Relaxed structures: Sr2AgAuO4

In Sr2AgAuO4, every Sr atom was replaced by Ca or Ba. Each began in the structure of Sr2AgAuO4, and the atoms and the lattice relaxed within its symmetry.

Sr2AgAuO4 (C2/m), relaxed in PBEsol (our DFT code):
{"group": "C2/m", "cell": {"a": 7.182, "b": 9.503, "c": 3.591, "beta": 91.17}, "sites": [["Ag", "2a", 0, 0, 0], ["Au", "2b", 0, 0.5, 0], ["O", "4g", 0, 0.2857, 0], ["O", "4i", 0.2498, 0, 0.7279], ["Sr", "4f", 0.25, 0.25, 0.5]]}

Sr2AgAuO4 (C2/m), relaxed in MS0 (VASP):
{"group": "C2/m", "cell": {"a": 7.25, "b": 9.595, "c": 3.647, "beta": 91.29}, "sites": [["Ag", "2a", 0, 0, 0], ["Au", "2b", 0, 0.5, 0], ["O", "4g", 0, 0.287, 0], ["O", "4i", 0.2499, 0, 0.7364], ["Sr", "4f", 0.25, 0.25, 0.5]]}

Sr2AgAuO4 (C2/m), relaxed in CAM-B3LYP (our DFT code):
{"group": "C2/m", "cell": {"a": 7.239, "b": 9.593, "c": 3.643, "beta": 91.67}, "sites": [["Ag", "2a", 0, 0, 0], ["Au", "2b", 0, 0.5, 0], ["O", "4g", 0, 0.2895, 0], ["O", "4i", 0.2473, 0.5, 0.2692], ["Sr", "4f", 0.25, 0.25, 0.5]]}

Sr2AgAuO4 (C2/m), relaxed in vdW-DF (SIESTA):
{"group": "C2/m", "cell": {"a": 7.393, "b": 9.815, "c": 3.71, "beta": 91.72}, "sites": [["Ag", "2a", 0, 0, 0], ["Au", "2b", 0, 0.5, 0], ["O", "4g", 0, 0.283, 0], ["O", "4i", 0.2491, 0, 0.709], ["Sr", "4f", 0.25, 0.25, 0.5]]}

Ca2AgAuO4 (C2/m), relaxed in r2SCAN (our DFT code):
{"group": "C2/m", "cell": {"a": 6.907, "b": 9.244, "c": 3.446, "beta": 92.8}, "sites": [["Ag", "2a", 0, 0, 0], ["Au", "2b", 0, 0.5, 0], ["Ca", "4f", 0.25, 0.25, 0.5], ["O", "4g", 0, 0.2779, 0], ["O", "4i", 0.2486, 0, 0.6638]]}

Ca2AgAuO4 (C2/m), relaxed in MS0 (VASP):
{"group": "C2/m", "cell": {"a": 6.937, "b": 9.302, "c": 3.47, "beta": 92.33}, "sites": [["Ag", "2a", 0, 0, 0], ["Au", "2b", 0, 0.5, 0], ["Ca", "4f", 0.25, 0.25, 0.5], ["O", "4g", 0, 0.2795, 0], ["O", "4i", 0.2482, 0, 0.6777]]}

Ca2AgAuO4 (C2/m), relaxed in CAM-B3LYP (our DFT code):
{"group": "C2/m", "cell": {"a": 6.927, "b": 9.278, "c": 3.474, "beta": 93.06}, "sites": [["Ag", "2a", 0, 0, 0], ["Au", "2b", 0, 0.5, 0], ["Ca", "4f", 0.25, 0.25, 0.5], ["O", "4g", 0, 0.2823, 0], ["O", "4i", 0.2481, 0.5, 0.3296]]}

Ca2AgAuO4 (C2/m), relaxed in HSE06 (our DFT code):
{"group": "C2/m", "cell": {"a": 6.917, "b": 9.258, "c": 3.463, "beta": 92.95}, "sites": [["Ag", "2a", 0, 0, 0], ["Au", "2b", 0, 0.5, 0], ["Ca", "4f", 0.25, 0.25, 0.5], ["O", "4g", 0, 0.2815, 0], ["O", "4i", 0.249, 0.5, 0.3289]]}

Ca2AgAuO4 (C2/m), relaxed in vdW-DF (SIESTA):
{"group": "C2/m", "cell": {"a": 7.057, "b": 9.479, "c": 3.532, "beta": 92.94}, "sites": [["Ag", "2a", 0, 0, 0], ["Au", "2b", 0, 0.5, 0], ["Ca", "4f", 0.25, 0.25, 0.5], ["O", "4g", 0, 0.2742, 0], ["O", "4i", 0.2466, 0, 0.6488]]}

Ba2AgAuO4 (C2/m), relaxed in PBEsol (our DFT code):
{"group": "C2/m", "cell": {"a": 7.577, "b": 9.664, "c": 3.797, "beta": 90.79}, "sites": [["Ag", "2a", 0, 0, 0], ["Au", "2b", 0, 0.5, 0], ["Ba", "4f", 0.25, 0.25, 0.5], ["O", "4g", 0, 0.2905, 0], ["O", "4i", 0.2494, 0.5, 0.1984]]}

Ba2AgAuO4 (C2/m), relaxed in MS0 (VASP):
{"group": "C2/m", "cell": {"a": 7.611, "b": 9.788, "c": 3.853, "beta": 91.05}, "sites": [["Ag", "2a", 0, 0, 0], ["Au", "2b", 0, 0.5, 0], ["Ba", "4f", 0.25, 0.25, 0.5], ["O", "4g", 0, 0.2922, 0], ["O", "4i", 0.2497, 0.5, 0.1975]]}

Ba2AgAuO4 (C2/m), relaxed in CAM-B3LYP (our DFT code):
{"group": "C2/m", "cell": {"a": 7.652, "b": 9.812, "c": 3.857, "beta": 91.24}, "sites": [["Ag", "2a", 0, 0, 0], ["Au", "2b", 0, 0.5, 0], ["Ba", "4f", 0.25, 0.25, 0.5], ["O", "4g", 0, 0.2949, 0], ["O", "4i", 0.2472, 0.5, 0.1938]]}

Ba2AgAuO4 (C2/m), relaxed in HSE06 (our DFT code):
{"group": "C2/m", "cell": {"a": 7.646, "b": 9.736, "c": 3.83, "beta": 91.19}, "sites": [["Ag", "2a", 0, 0, 0], ["Au", "2b", 0, 0.5, 0], ["Ba", "4f", 0.25, 0.25, 0.5], ["O", "4g", 0, 0.2932, 0], ["O", "4i", 0.2473, 0.5, 0.1938]]}

Ba2AgAuO4 (C2/m), relaxed in vdW-DF (SIESTA):
{"group": "C2/m", "cell": {"a": 7.844, "b": 10.032, "c": 3.932, "beta": 91.36}, "sites": [["Ag", "2a", 0, 0, 0], ["Au", "2b", 0, 0.5, 0], ["Ba", "4f", 0.25, 0.25, 0.5], ["O", "4g", 0, 0.289, 0], ["O", "4i", 0.2498, 0, 0.7843]]}

Ba2AgAuO4 (C2/m), held on the lattice of Sr2AgAuO4, relaxed in PBEsol (our DFT code):
{"group": "C2/m", "cell": {"a": 7.182, "b": 9.503, "c": 3.591, "beta": 91.17}, "sites": [["Ag", "2a", 0, 0, 0], ["Au", "2b", 0, 0.5, 0], ["Ba", "4f", 0.25, 0.25, 0.5], ["O", "4g", 0, 0.2901, 0], ["O", "4i", 0.2485, 0, 0.7566]]}

Ba2AgAuO4 (C2/m), held on the lattice of Sr2AgAuO4, relaxed in r2SCAN (our DFT code):
{"group": "C2/m", "cell": {"a": 7.261, "b": 9.529, "c": 3.613, "beta": 91.44}, "sites": [["Ag", "2a", 0, 0, 0], ["Au", "2b", 0, 0.5, 0], ["Ba", "4f", 0.25, 0.25, 0.5], ["O", "4g", 0, 0.2899, 0], ["O", "4i", 0.2492, 0, 0.7632]]}

Ba2AgAuO4 (C2/m), held on the lattice of Sr2AgAuO4, relaxed in MS0 (VASP):
{"group": "C2/m", "cell": {"a": 7.25, "b": 9.595, "c": 3.647, "beta": 91.29}, "sites": [["Ag", "2a", 0, 0, 0], ["Au", "2b", 0, 0.5, 0], ["Ba", "4f", 0.25, 0.25, 0.5], ["O", "4g", 0, 0.2909, 0], ["O", "4i", 0.2486, 0, 0.764]]}

Ba2AgAuO4 (C2/m), held on the lattice of Sr2AgAuO4, relaxed in CAM-B3LYP (our DFT code):
{"group": "C2/m", "cell": {"a": 7.24, "b": 9.592, "c": 3.642, "beta": 91.68}, "sites": [["Ag", "2a", 0, 0, 0], ["Au", "2b", 0, 0.5, 0], ["Ba", "4f", 0.25, 0.25, 0.5], ["O", "4g", 0, 0.2931, 0], ["O", "4i", 0.2496, 0.5, 0.2382]]}

Ba2AgAuO4 (C2/m), held on the lattice of Sr2AgAuO4, relaxed in HSE06 (our DFT code):
{"group": "C2/m", "cell": {"a": 7.235, "b": 9.552, "c": 3.628, "beta": 91.64}, "sites": [["Ag", "2a", 0, 0, 0], ["Au", "2b", 0, 0.5, 0], ["Ba", "4f", 0.25, 0.25, 0.5], ["O", "4g", 0, 0.2921, 0], ["O", "4i", 0.2498, 0.5, 0.2384]]}

Ba2AgAuO4 (C2/m), held on the lattice of Sr2AgAuO4, relaxed in vdW-DF (SIESTA):
{"group": "C2/m", "cell": {"a": 7.392, "b": 9.815, "c": 3.71, "beta": 91.73}, "sites": [["Ag", "2a", 0, 0, 0], ["Au", "2b", 0, 0.5, 0], ["Ba", "4f", 0.25, 0.25, 0.5], ["O", "4g", 0, 0.2882, 0], ["O", "4i", 0.2476, 0, 0.7405]]}
